Relaxed structures from a DFT study of interstitial O near the interface of Si4O5N2 on Si(001)

They can include metastable forms and reference structures, such as a clean host or a free molecule. Learned potentials proposed many of the starting structures, and made any amorphous part.

A periodic cell (H12N44O109Si308), relaxed in HSE06:
473
Lattice="11.5491 11.5491 0 -11.5491 11.5491 0 -0.5436 -0.5228 28.8671" pbc="T T T"
O -0.621 18.91 0.05
O -0.611 7.279 0.167
O -11.163 11.345 0.33
O -8.251 11.302 0.345
O 0.398 11.35 0.334
O 3.309 11.321 0.369
Si -1.244 11.411 0.526
Si 10.297 11.428 0.549
Si -2.194 3.826 0.609
O 5.178 6.029 0.613
Si -6.608 11.239 0.627
Si -2.227 15.369 0.576
O 5.137 17.552 0.623
Si 2.229 3.557 0.65
Si -6.977 7.52 0.669
Si 4.588 7.531 0.683
Si 4.948 11.238 0.655
Si 2.236 15.067 0.697
Si -6.329 14.847 0.821
Si 5.258 14.793 0.914
Si -2.035 19.003 0.947
Si -2.049 7.441 1.01
Si 2.289 7.573 1.043
Si -9.706 11.339 1.139
Si 2.281 19.114 1.064
Si 1.847 11.34 1.153
O -5.966 8.069 1.822
Si -1.977 13.327 1.837
O 5.561 8.065 1.874
Si 9.589 13.336 1.868
Si 1.817 5.51 2.041
Si -1.981 9.569 1.98
Si 9.565 9.564 1.969
Si -6.054 13.008 2.122
Si -6.053 16.787 2.054
Si 5.485 16.784 2.07
Si 1.822 17.045 2.055
Si -2.141 5.517 2.247
Si 5.522 12.963 2.2
Si -9.691 13.373 2.235
Si -2.137 17.078 2.2
Si -6.004 9.651 2.287
Si 5.542 9.655 2.314
Si 1.844 13.355 2.274
Si 1.825 9.409 2.401
Si 1.822 20.963 2.403
Si -3.961 13.261 3.268
Si 7.614 13.255 3.31
Si -0.163 1.857 3.439
Si -4.135 5.601 3.432
Si -0.122 5.553 3.448
Si -3.925 9.643 3.397
Si 7.631 9.642 3.401
Si -0.191 13.398 3.439
Si -0.132 17.093 3.434
Si -4.122 17.159 3.412
Si 3.669 5.553 3.518
Si -0.201 9.446 3.535
Si 3.666 17.101 3.537
Si -0.205 20.995 3.53
Si -7.833 13.268 3.63
Si -7.846 9.555 3.746
Si 3.712 13.261 3.661
Si 3.694 9.561 3.76
Si -4.038 7.605 4.717
Si 7.513 7.604 4.714
Si -4.035 15.198 4.73
Si -0.18 7.491 4.829
Si -0.179 11.438 4.801
Si 11.379 11.44 4.797
Si -3.96 11.476 4.822
Si 7.606 11.464 4.844
Si 7.51 15.196 4.754
Si -0.183 19.034 4.819
Si -0.154 3.701 4.88
Si 3.708 7.506 4.886
Si -7.836 15.227 4.921
Si -0.166 15.246 4.875
Si 3.712 15.226 4.939
Si 3.708 19.058 4.89
Si -7.892 11.441 5.051
Si 3.649 11.438 5.077
Si -2.131 7.527 6.146
Si -2.13 19.074 6.144
Si -2.122 3.697 6.176
Si 1.764 3.68 6.248
Si 1.747 7.529 6.199
Si -5.897 7.552 6.194
Si 5.652 7.551 6.191
Si -5.881 11.422 6.225
Si -2.068 11.436 6.199
Si 5.671 11.418 6.234
Si 9.497 11.433 6.21
Si -5.889 15.221 6.213
Si -2.13 15.244 6.17
Si 1.753 15.228 6.248
Si 5.657 15.217 6.232
Si 1.743 19.078 6.194
Si -9.864 11.428 6.257
Si 1.672 11.429 6.27
Si -2.122 5.626 7.55
Si -2.099 9.474 7.516
Si 1.716 9.47 7.545
Si 9.458 9.469 7.519
Si -2.125 17.173 7.546
Si 1.718 21.019 7.539
Si 1.734 1.775 7.615
Si -5.894 5.625 7.562
Si 1.755 5.625 7.587
Si -5.923 9.48 7.557
Si 5.626 9.475 7.56
Si -5.914 13.315 7.591
Si -2.091 13.336 7.575
Si 1.728 13.327 7.621
Si 5.635 13.31 7.602
Si 9.462 13.337 7.579
Si -5.894 17.172 7.555
Si 1.751 17.174 7.585
Si -0.187 5.632 8.93
Si 3.707 5.633 8.919
Si -7.893 9.494 8.871
Si -4.004 9.488 8.913
Si -0.187 9.484 8.907
Si 3.656 9.495 8.874
Si 7.548 9.487 8.912
Si -7.86 13.301 8.918
Si -4.009 13.305 8.944
Si 3.685 13.301 8.923
Si 7.544 13.306 8.948
Si -0.191 17.18 8.928
Si 3.703 17.181 8.92
Si -0.181 21.033 8.907
Si -0.177 1.778 8.96
Si -4.009 5.63 8.954
Si -0.183 13.327 8.961
Si -4.01 17.178 8.951
Si -0.17 -0.161 10.311
Si -4.023 3.681 10.275
Si -0.17 3.696 10.292
Si -7.885 7.597 10.254
Si -4.014 7.583 10.282
Si -0.172 7.588 10.274
Si 3.662 7.598 10.255
Si 7.534 7.582 10.28
Si -7.885 11.38 10.28
Si -4.022 11.388 10.321
Si -0.174 11.388 10.312
Si 3.661 11.382 10.284
Si 7.529 11.388 10.321
Si -7.861 15.225 10.258
Si -4.024 15.229 10.272
Si -0.172 15.245 10.294
Si 3.688 15.226 10.261
Si -0.17 19.136 10.273
Si -2.108 3.648 11.612
Si 1.773 3.66 11.629
Si -2.084 7.611 11.628
Si -5.964 7.664 11.606
Si 5.584 7.666 11.605
Si -5.948 15.232 11.621
Si -2.11 15.194 11.611
Si 1.773 15.21 11.632
Si 5.602 15.235 11.624
Si 1.75 19.111 11.65
Si -2.085 19.161 11.625
Si 1.748 7.564 11.652
Si -9.782 11.382 11.681
Si -5.982 11.388 11.657
Si -2.091 11.396 11.682
Si 1.763 11.382 11.684
Si 5.567 11.394 11.658
Si 9.459 11.398 11.68
Si -2.066 5.618 12.835
Si -6.009 5.697 12.837
Si 5.536 5.696 12.831
Si -2.067 17.165 12.828
Si -2.106 1.767 13.049
Si 1.752 5.59 12.953
Si -5.987 13.307 13.008
Si 5.563 13.313 13.012
Si 1.758 17.14 12.955
Si 1.746 1.759 13.052
Si -9.747 9.465 13.072
Si -5.933 9.526 13.108
Si -2.102 9.498 13.075
Si 1.797 9.468 13.076
Si 5.612 9.531 13.104
Si 9.445 9.5 13.07
Si -2.106 13.313 13.051
Si 1.744 13.308 13.055
Si -4.032 5.781 14.028
Si -4.036 17.327 14.018
Si -0.214 5.445 14.242
Si -0.215 16.992 14.234
Si 3.692 5.673 14.288
Si 3.698 17.226 14.295
Si -0.185 1.717 14.43
Si -0.156 9.427 14.399
Si -4.073 13.272 14.369
Si -0.187 13.264 14.436
Si 7.479 13.285 14.373
Si -7.877 13.366 14.425
Si 3.671 13.369 14.428
Si -0.154 20.975 14.387
Si -7.839 9.461 14.517
Si 3.707 9.469 14.515
Si -3.995 9.629 14.512
Si 7.548 9.639 14.504
Si -4.225 3.871 15.275
Si -4.235 15.41 15.258
Si -0.131 7.368 15.525
Si -0.131 18.916 15.51
Si -4.02 7.547 15.578
Si 7.518 7.553 15.556
Si 3.6 3.814 15.73
Si 3.6 15.366 15.733
Si -0.274 3.622 15.825
Si 3.724 7.473 15.84
Si -11.741 11.322 15.794
Si -0.196 11.322 15.81
Si -7.823 11.454 15.803
Si 3.724 11.459 15.809
Si -0.274 15.173 15.822
Si -7.809 7.472 15.856
Si -3.939 11.541 16.054
Si 7.606 11.551 16.051
Si -2.493 3.868 16.743
Si -2.502 15.414 16.719
Si -2.081 18.64 16.742
Si -2.07 7.083 16.773
Si -5.936 15.999 16.775
Si 5.611 16.003 16.781
Si -5.766 6.802 16.94
Si 5.762 6.805 16.905
Si 1.686 6.88 16.912
Si 1.686 18.432 16.898
Si 1.694 4.377 17.049
Si 1.737 11.75 17.014
Si -9.81 11.752 17.003
H 1.718 13.249 17.001
H -9.829 13.252 16.988
Si 1.693 15.927 17.051
Si -5.987 11.515 17.305
Si 5.56 11.533 17.312
N -2.264 5.432 17.415
N -2.3 16.989 17.37
Si -1.884 11.515 17.48
Si 9.668 11.522 17.457
O -3.265 14.314 17.75
O -3.27 2.765 17.761
O 1.389 7.841 18.218
O -6.206 10.123 18.205
O 5.34 10.141 18.209
O 1.377 19.414 18.185
O -5.519 15.503 18.319
O 6.025 15.514 18.327
N -1.8 7.64 18.41
O 9.455 10.239 18.425
N -5.92 12.903 18.413
N 5.624 12.916 18.428
N -1.824 19.187 18.387
O -1.319 1.124 18.516
O 1.974 3.721 18.536
O -5.254 6.979 18.495
O 6.232 7.022 18.463
O -2.097 10.234 18.453
O -1.332 12.663 18.548
O 1.976 15.263 18.533
Si -4.662 14.149 18.585
Si 6.881 14.162 18.596
Si -1.859 6.016 18.949
Si -1.911 17.56 18.91
Si -9.717 11.514 19.337
Si -2.175 8.944 19.422
Si 1.828 11.516 19.351
O -0.479 16.984 19.406
Si -2.185 20.498 19.393
O -0.428 5.462 19.464
Si -7.14 9.95 19.547
O -8.154 8.68 19.558
O 3.407 8.691 19.564
Si 4.41 9.968 19.552
N -8.005 11.457 19.602
N 3.541 11.471 19.616
Si 1.786 19.939 19.65
Si 1.804 8.385 19.674
Si 7.083 7.097 19.839
Si -7.025 12.88 19.779
Si 4.515 12.898 19.795
N 1.032 1.502 19.93
Si -4.414 7.066 19.883
N 1.025 13.052 19.94
Si -0.693 1.33 20.019
Si 1.911 3.052 20.015
N -3.757 8.669 20.026
N 7.777 8.685 19.991
N -10.381 10.006 20.014
N 1.177 10.002 20.033
Si -0.697 12.871 20.047
Si 1.892 14.61 20.02
N -3.068 5.932 20.131
O -4.151 13.848 20.081
O 7.386 13.883 20.097
N -3.158 17.469 20.061
N -8.081 14.079 20.561
N 3.451 14.094 20.58
O 1.305 18.666 20.622
O 1.35 7.118 20.669
O -1.189 20.595 20.72
Si 0.44 5.719 20.814
O -1.176 9.036 20.751
O -6.155 9.709 20.803
O 5.397 9.731 20.808
O -4.008 11.238 20.844
O 7.534 11.268 20.807
Si 0.381 17.277 20.758
O -1.41 2.495 20.895
H -5.417 6.836 20.926
H 6.089 6.885 20.894
O -0.938 11.543 20.923
O 10.592 11.55 20.884
O -1.415 14.036 20.924
O 1.263 15.876 20.929
O 1.319 4.311 20.957
Si -4.556 9.735 21.084
Si 7 9.762 21.056
Si -0.111 21.756 21.149
Si -0.096 10.195 21.178
Si -4.517 12.735 21.224
Si 7.028 12.756 21.227
N -6.197 12.719 21.323
N 5.348 12.743 21.34
Si -2.534 5.652 21.737
Si -2.627 17.198 21.658
N -0.918 17.529 21.902
N -0.799 5.889 22.033
H -8.661 12.074 22.076
H 2.892 12.083 22.102
Si -7.682 13.163 22.061
Si 3.86 13.181 22.081
O -2.903 4.159 22.227
O -2.938 15.714 22.204
Si -2.298 2.668 22.265
Si -2.319 14.226 22.279
O -3.588 13.223 22.45
O 7.978 13.22 22.447
O -3.523 18.227 22.535
O -3.463 6.686 22.567
O -4.281 9.243 22.614
O 7.307 9.279 22.582
O -10.995 10.408 22.626
O 0.567 10.363 22.662
Si -4.345 7.792 23.333
Si 7.198 7.833 23.3
O -5.922 7.376 23.396
O 5.61 7.47 23.359
Si -0.745 18.062 23.512
O -1.388 2.421 23.569
O -7.595 13.587 23.633
O -1.442 14.011 23.607
H 1.27 4.757 23.721
Si -0.591 6.172 23.725
O 3.948 13.611 23.653
O -1.054 19.627 23.813
O 0.83 17.917 23.917
H 2.183 16.497 23.956
O -0.749 7.752 24.088
Si -10.541 10.887 24.133
Si 1.004 10.898 24.159
N 0.857 5.466 24.311
H -4.481 15.982 24.259
H -4.456 4.348 24.387
O -8.324 8.01 24.367
O 3.224 8.097 24.357
O -9.05 11.502 24.362
O 2.492 11.532 24.4
O -1.82 17.252 24.421
O -1.904 5.544 24.459
N 1.328 16.688 24.464
O 0.026 0.52 24.629
O 0.009 12.087 24.587
Si -6.841 7.458 24.726
Si 4.706 7.524 24.698
N -3.734 7.734 24.935
Si -7.963 12.589 24.906
Si 3.571 12.632 24.938
N -3.744 19.317 24.902
Si -1.068 1.657 24.953
Si -1.089 13.202 24.955
N 0.865 20.99 25.05
N 0.881 9.493 25.131
N -4.407 16.511 25.116
N -4.417 4.928 25.211
Si -0.708 20.363 25.232
Si -3.16 6.084 25.331
Si -3.152 17.669 25.271
O 4.635 6.026 25.352
Si -0.637 8.755 25.362
O -6.644 11.799 25.414
O 4.627 17.52 25.414
Si -9.378 8.461 25.538
O -1.769 9.894 25.474
O 9.784 9.976 25.537
O 4.89 11.856 25.472
Si 2.193 8.503 25.56
O -2.357 12.445 25.62
O 9.195 12.503 25.644
N -6.186 8.585 25.847
N 5.369 8.626 25.842
O -0.528 2.77 25.983
Si 1.357 5.544 25.962
Si 7.052 8.844 26.036
N -4.291 10.533 26.048
O -0.547 14.266 26.028
Si -4.507 8.812 26.057
N 7.255 10.567 26.054
O -8.49 13.514 26.123
O 3.037 13.579 26.139
Si -5.779 16.69 26.136
Si -5.782 5.11 26.223
O 1.814 7.071 26.219
Si 1.491 17.064 26.152
Si -2.662 10.998 26.273
Si 8.87 11.064 26.31
O 1.848 18.625 26.322
O 2.499 4.476 26.381
O -0.675 19.346 26.475
O -8.612 9.392 26.61
O -0.638 7.904 26.73
O 2.95 9.364 26.685
Si -5.639 11.45 26.656
Si 5.912 11.469 26.69
N -6.419 15.224 26.777
O 2.603 16.09 26.764
N 5.16 15.184 26.875
N -2.679 17.67 26.899
N 0.017 5.243 27.007
N -2.66 6.162 26.951
Si -8.118 14.848 27.003
N 0.025 16.762 26.991
Si 3.48 14.799 27.142
Si -7.137 9.091 27.172
Si 4.447 9.095 27.199
O -5.09 12.829 27.305
Si -1.083 18.031 27.329
Si -0.372 3.602 27.352
Si -1.069 6.503 27.431
O 6.503 12.816 27.366
Si -0.36 15.126 27.371
O -5.234 17.569 27.396
O -5.231 6.016 27.462
O 7.481 8.365 27.532
O -4.096 8.368 27.569
N -6.478 10.523 27.88
N 5.086 10.531 27.91
O -2.33 11.002 27.865
O 9.181 11.069 27.903
Si -5.451 14.298 27.919
Si -3.899 18.328 27.914
Si -3.897 6.791 27.964
Si 6.131 14.271 28.004
O 0.761 2.833 28.196
O -7.238 7.888 28.231
O 0.782 14.38 28.225
O 4.386 7.89 28.254
O -1.616 3.573 28.351
O -1.608 15.123 28.363
O -4.063 3.413 28.53
O -4.075 14.949 28.461
H 1.233 7.285 28.551
H 1.213 18.823 28.579
N -8.329 14.553 28.722
N 3.251 14.417 28.825

A periodic cell (H12N44O109Si308, charge -1, net moment 1 μB), relaxed in HSE06:
473
Lattice="11.5491 11.5491 0 -11.5491 11.5491 0 -0.5436 -0.5228 28.8671" pbc="T T T"
O -0.62 18.865 0.141
O -0.634 7.289 0.169
O -8.245 11.322 0.348
O 3.308 11.32 0.348
O -11.154 11.359 0.331
O 0.396 11.354 0.337
Si -1.245 11.419 0.533
Si 10.303 11.417 0.512
Si -2.247 3.837 0.581
O 5.156 6.035 0.619
Si -6.604 11.255 0.627
Si 4.95 11.25 0.63
Si -2.233 15.386 0.569
O 5.145 17.587 0.612
Si 2.197 3.572 0.665
Si 4.58 7.543 0.677
Si -6.973 7.55 0.67
Si 2.202 15.119 0.658
Si -6.365 14.847 0.84
Si 5.187 14.843 0.828
Si -2.075 7.452 1.005
Si 2.28 7.589 1.044
Si -2.057 19.007 0.987
Si 2.279 19.141 1.039
Si -9.702 11.357 1.139
Si 1.852 11.355 1.143
O -5.982 8.083 1.847
Si -1.976 13.343 1.832
Si 9.569 13.337 1.826
O 5.56 8.08 1.862
Si 1.8 5.528 2.047
Si -1.988 9.577 1.983
Si 9.563 9.579 1.973
Si 5.468 16.793 2.048
Si 1.805 17.077 2.041
Si -6.062 13.012 2.139
Si 5.489 13.014 2.136
Si -6.075 16.793 2.058
Si -2.17 5.52 2.234
Si -9.702 13.385 2.244
Si 1.849 13.386 2.242
Si -2.15 17.074 2.218
Si -6.008 9.671 2.295
Si 5.54 9.67 2.302
Si 1.824 9.427 2.401
Si 1.821 20.978 2.396
Si -3.962 13.274 3.269
Si 7.587 13.272 3.269
Si -0.187 1.861 3.422
Si -4.157 5.605 3.426
Si -0.146 5.561 3.439
Si -3.929 9.655 3.402
Si 7.625 9.654 3.398
Si -0.183 13.412 3.424
Si -0.138 17.11 3.437
Si -4.139 17.155 3.418
Si 3.655 5.565 3.525
Si -0.204 9.456 3.533
Si 3.654 17.113 3.522
Si -0.205 21.008 3.528
Si -7.844 13.276 3.641
Si 3.707 13.277 3.639
Si -7.853 9.57 3.748
Si 3.697 9.571 3.755
Si -4.049 7.611 4.713
Si 7.509 7.61 4.709
Si -4.042 15.202 4.74
Si 7.5 15.199 4.742
Si -0.189 7.498 4.824
Si -3.962 11.488 4.826
Si -0.179 11.452 4.794
Si 7.588 11.486 4.825
Si 11.37 11.453 4.794
Si -0.185 19.05 4.82
Si -0.167 3.704 4.869
Si 3.705 7.518 4.887
Si -7.842 15.237 4.927
Si 3.706 15.236 4.926
Si -0.163 15.255 4.869
Si 3.703 19.067 4.884
Si -7.901 11.451 5.062
Si 3.648 11.454 5.063
Si -2.139 7.533 6.142
Si -2.132 19.085 6.14
Si -2.132 3.701 6.169
Si 1.752 3.684 6.244
Si 1.741 7.536 6.194
Si -5.906 7.559 6.192
Si 5.651 7.558 6.19
Si -5.885 11.431 6.23
Si -2.067 11.446 6.198
Si 5.665 11.429 6.229
Si 9.483 11.448 6.199
Si -5.895 15.226 6.222
Si 1.753 15.234 6.245
Si 5.65 15.222 6.225
Si -2.128 15.25 6.169
Si 1.741 19.085 6.195
Si -9.875 11.437 6.262
Si 1.673 11.439 6.263
Si -2.127 5.63 7.544
Si -2.102 9.48 7.512
Si 1.715 9.477 7.54
Si 9.454 9.482 7.513
Si -2.117 17.182 7.541
Si 1.715 21.026 7.543
Si 1.729 1.782 7.62
Si -5.9 5.629 7.557
Si 1.752 5.63 7.582
Si -5.928 9.485 7.558
Si 5.628 9.484 7.557
Si -5.915 13.322 7.601
Si -2.089 13.343 7.578
Si 1.728 13.333 7.622
Si 5.631 13.317 7.604
Si 9.458 13.345 7.579
Si -5.889 17.18 7.558
Si 1.75 17.18 7.585
Si -4.014 5.634 8.948
Si -0.191 5.635 8.923
Si 3.706 5.636 8.915
Si -7.896 9.498 8.877
Si -4.006 9.489 8.912
Si -0.188 9.489 8.903
Si 3.657 9.498 8.871
Si 7.551 9.494 8.912
Si -7.863 13.305 8.927
Si 3.684 13.305 8.929
Si -3.998 17.19 8.947
Si -0.188 17.183 8.933
Si 3.701 17.185 8.922
Si -0.185 21.036 8.909
Si -0.181 1.78 8.964
Si -4.005 13.312 8.951
Si -0.182 13.333 8.967
Si 7.542 13.311 8.953
Si -0.169 -0.161 10.318
Si -4.03 3.691 10.277
Si -0.169 3.702 10.291
Si -7.888 7.598 10.262
Si -4.02 7.582 10.282
Si -0.173 7.59 10.268
Si 3.669 7.598 10.252
Si 7.553 7.589 10.284
Si -7.885 11.382 10.29
Si -4.021 11.387 10.321
Si -0.172 11.389 10.314
Si 3.666 11.381 10.287
Si 7.537 11.389 10.327
Si -7.855 15.232 10.26
Si -4.002 15.245 10.271
Si -0.169 15.249 10.305
Si 3.685 15.231 10.267
Si -0.166 19.138 10.279
Si -2.11 3.653 11.606
Si 1.776 3.664 11.63
Si -2.087 7.61 11.622
Si 1.75 7.562 11.643
Si -5.967 7.657 11.616
Si 5.599 7.667 11.597
Si -2.1 15.205 11.635
Si 1.775 15.213 11.646
Si 5.596 15.242 11.633
Si -5.927 15.251 11.607
Si -2.07 19.164 11.645
Si -9.782 11.379 11.693
Si -5.977 11.383 11.665
Si -2.092 11.397 11.683
Si 1.766 11.378 11.685
Si 5.575 11.391 11.66
Si 9.468 11.391 11.695
Si 1.75 19.109 11.665
Si -2.067 5.618 12.833
Si 5.561 5.705 12.832
Si -6.024 5.697 12.863
Si -2.045 17.175 12.865
Si -2.106 1.775 13.042
Si 1.758 5.595 12.954
Si -5.953 13.326 12.98
Si 5.566 13.313 13.01
Si 1.757 17.14 12.98
Si 1.749 1.763 13.053
Si -9.745 9.461 13.091
Si -5.939 9.514 13.121
Si -2.108 9.494 13.069
Si 1.804 9.458 13.072
Si 5.637 9.522 13.102
Si 9.475 9.496 13.104
Si -2.104 13.309 13.061
Si 1.749 13.303 13.06
Si -4.033 5.77 14.031
Si -4.02 17.33 14.044
Si -0.214 5.448 14.241
Si 3.711 5.688 14.276
Si -0.195 17.008 14.29
Si 3.682 17.225 14.339
Si -0.191 1.725 14.427
Si -0.159 9.418 14.382
Si -4.068 13.265 14.387
Si -0.182 13.256 14.44
Si 7.481 13.274 14.367
Si -7.837 13.385 14.377
Si 3.678 13.357 14.43
Si -0.124 20.98 14.446
Si -7.844 9.444 14.542
Si 3.728 9.453 14.5
Si -3.997 9.611 14.517
Si 7.568 9.624 14.52
Si -4.22 3.857 15.275
Si -4.212 15.407 15.278
Si -0.14 7.371 15.521
Si -4.026 7.527 15.585
Si -0.095 18.922 15.603
Si -4.002 19.093 15.6
Si 3.617 3.822 15.695
Si -7.77 11.482 15.747
Si -0.265 3.629 15.826
Si 3.754 7.475 15.847
Si -0.195 11.303 15.795
Si -11.702 11.358 15.827
Si 3.749 11.433 15.791
Si -0.271 15.152 15.844
Si 3.595 15.34 15.756
Si -7.842 7.461 15.928
Si 7.645 11.545 16.042
Si -3.956 11.51 16.069
H 1.792 1.948 16.55
Si -2.488 3.847 16.745
Si -2.075 7.059 16.777
Si -2.492 15.399 16.763
Si -5.933 15.986 16.767
Si 5.615 15.975 16.785
Si -2.055 18.619 16.809
Si -5.775 6.779 16.948
Si 5.79 6.783 16.94
Si 1.697 6.887 16.878
Si -9.729 12.029 16.856
Si 1.726 4.418 17.021
Si 1.756 11.675 16.989
H 1.741 13.175 17.029
Si 1.68 18.362 17.049
Si 1.691 15.864 17.1
Si -6.015 11.481 17.331
Si 5.592 11.48 17.292
N -2.264 5.409 17.423
N -2.253 16.961 17.429
Si -1.893 11.475 17.459
Si 9.696 11.51 17.49
O -3.267 2.74 17.752
O -3.277 14.292 17.771
O 1.389 7.791 18.218
O -6.335 10.095 18.207
O 5.367 10.078 18.176
O 9.347 10.178 18.327
O -5.544 15.472 18.309
O 6.024 15.464 18.323
N -1.816 7.616 18.411
O -2.096 10.198 18.44
N -5.926 12.868 18.436
N 5.643 12.856 18.413
N -1.763 19.154 18.441
O 2.083 3.887 18.537
O -5.256 6.941 18.5
O 6.279 6.927 18.501
O -1.348 12.622 18.525
O 1.389 19.133 18.461
O -1.343 1.087 18.577
Si -4.681 14.129 18.598
Si 6.888 14.115 18.59
O 1.932 15.184 18.585
Si -1.868 5.996 18.96
Si -1.834 17.529 18.975
Si -9.726 11.863 19.168
Si 1.841 11.406 19.317
Si -2.192 8.918 19.421
Si -2.17 20.507 19.402
O -0.432 5.464 19.483
O 3.424 8.629 19.538
Si 4.441 9.897 19.524
N -10.766 10.584 19.53
O -0.452 16.859 19.494
Si -7.256 9.93 19.577
N 3.557 11.387 19.58
N -8.077 11.478 19.619
Si 1.818 8.342 19.666
O -8.188 8.605 19.654
Si 4.536 12.806 19.776
Si -7.041 12.867 19.8
N 1.004 1.743 19.857
Si -4.426 7.053 19.889
N 1.015 12.886 19.903
Si -4.407 18.59 19.877
Si 1.946 3.188 20.005
N 7.782 8.64 19.982
N -3.785 8.665 20.011
N 1.179 9.934 20.031
Si -0.714 12.781 20.027
Si 1.875 14.409 20.018
Si 1.907 19.424 19.979
Si -0.68 1.33 20.082
N -3.078 5.921 20.142
O 7.386 13.839 20.091
O -4.195 13.864 20.109
N -3.068 17.449 20.133
N -8.061 14.128 20.549
N 3.453 13.973 20.552
O 1.339 7.133 20.696
O -1.185 8.974 20.746
O 1.735 17.921 20.674
O -1.267 20.735 20.712
Si 0.427 5.748 20.834
O -6.196 9.736 20.793
O 5.417 9.681 20.788
O -4.043 11.244 20.799
O 7.559 11.221 20.814
O -1.445 2.521 20.905
H -5.429 6.829 20.933
H 6.147 6.812 20.929
O -0.976 11.458 20.9
O -1.435 13.946 20.898
Si 0.448 16.93 20.854
O 1.371 4.403 20.99
O 10.693 11.59 20.996
O 1.14 20.327 21.023
Si -4.597 9.745 21.052
Si 7.024 9.713 21.051
O 1.118 15.438 21.055
Si 0.085 21.685 21.058
Si -0.102 10.134 21.168
Si -4.553 12.728 21.233
Si 7.049 12.707 21.224
N 5.366 12.665 21.322
N -6.231 12.702 21.351
Si -2.535 17.155 21.732
Si -2.549 5.643 21.75
N -0.815 5.892 22.046
N -0.789 17.337 22.031
H 2.929 11.975 22.092
H -8.741 12.182 22.095
Si 3.878 13.09 22.056
Si -7.709 13.216 22.07
O -2.925 15.661 22.207
Si -2.314 2.663 22.276
O -2.929 4.16 22.258
Si -2.322 14.17 22.259
O -3.599 13.18 22.456
O 7.961 13.21 22.454
O -3.466 6.7 22.569
O 7.305 9.23 22.585
O -4.289 9.265 22.586
O -10.884 10.571 22.595
O -3.449 18.197 22.576
O 0.552 10.341 22.654
Si -4.342 7.821 23.317
Si 7.227 7.787 23.307
O -5.919 7.411 23.379
O 5.638 7.406 23.375
O -1.404 2.427 23.582
O -7.583 13.638 23.646
O 3.949 13.558 23.619
O -1.415 13.956 23.57
H 1.279 4.782 23.722
Si -0.602 6.173 23.733
H 1.268 16.262 23.744
Si -0.582 17.694 23.707
O -0.763 7.754 24.098
Si -10.509 10.939 24.103
Si 1.006 10.876 24.146
O -0.752 19.277 24.053
N 0.845 5.469 24.322
O -8.314 8.087 24.332
O 3.234 8.077 24.35
N 0.861 16.992 24.311
H -4.467 4.389 24.358
O -9.003 11.521 24.391
O 2.503 11.485 24.373
H -4.466 15.917 24.36
O -1.914 5.551 24.469
O -1.896 17.077 24.461
O 0.039 12.08 24.602
O 0.085 0.569 24.683
Si -6.845 7.512 24.699
Si 4.716 7.504 24.698
N -3.733 7.768 24.922
Si -7.945 12.626 24.912
Si 3.583 12.584 24.906
Si -1.062 13.202 24.946
N -3.724 19.292 24.915
Si -1.054 1.659 24.954
N 0.885 9.479 25.125
N 0.884 21.048 25.056
N -4.438 4.968 25.184
N -4.428 16.498 25.184
Si -3.173 6.112 25.32
Si -3.156 17.639 25.31
Si -0.627 20.311 25.302
O -6.942 6.036 25.399
O 4.618 6.027 25.393
Si -0.637 8.759 25.367
O 9.783 9.899 25.439
O 4.905 11.807 25.427
O -6.609 11.861 25.425
Si -9.363 8.514 25.51
Si 2.202 8.495 25.549
O -1.758 9.91 25.479
O -2.322 12.465 25.646
O 9.221 12.46 25.625
N -6.182 8.629 25.831
N 5.379 8.617 25.831
O -0.567 2.791 25.994
Si 1.343 5.551 25.972
Si -4.504 8.844 26.045
Si 7.062 8.832 26.03
N -4.277 10.564 26.05
N 7.274 10.554 26.033
O -0.52 14.319 25.972
Si 1.352 17.104 25.957
O -8.489 13.53 26.14
O 3.05 13.519 26.115
Si -5.808 5.156 26.184
O 1.811 7.076 26.227
Si -5.797 16.699 26.183
O 1.805 18.634 26.192
Si -2.647 11.014 26.28
Si 8.91 11.005 26.251
O 2.478 4.484 26.407
O 2.481 16.029 26.4
O -8.609 9.376 26.643
O -0.644 7.92 26.742
O 2.963 9.368 26.663
Si -5.622 11.484 26.665
Si 5.927 11.463 26.656
O -0.641 19.468 26.685
N -6.441 15.237 26.82
N 5.105 15.232 26.806
N -2.677 6.187 26.943
N -2.665 17.722 26.934
N -0.001 5.259 27.014
Si 3.409 14.847 27.009
Si -8.137 14.857 27.025
N 0.007 16.806 27.002
Si -7.12 9.112 27.172
Si 4.457 9.097 27.183
O 6.466 12.846 27.306
O -5.068 12.851 27.339
Si -0.395 15.166 27.337
Si -0.405 3.62 27.357
O -5.246 6.035 27.441
Si -1.087 6.518 27.432
O -5.235 17.584 27.434
Si -1.074 18.079 27.403
O 7.46 8.386 27.546
O -4.108 8.391 27.56
O 9.228 10.994 27.849
N -6.47 10.55 27.88
N 5.097 10.537 27.89
O -2.329 11.006 27.874
Si 6.074 14.3 27.935
Si -3.902 18.355 27.938
Si -3.918 6.812 27.951
Si -5.475 14.309 27.953
O 0.71 2.85 28.225
O -7.193 7.915 28.241
O 4.376 7.9 28.248
O 0.711 14.401 28.221
O -1.666 3.611 28.335
O -1.677 15.124 28.287
O -4.12 3.419 28.504
O -4.127 14.987 28.526
H 1.226 18.847 28.545
H 1.217 7.298 28.555
N 3.189 14.543 28.726
N -8.362 14.557 28.74
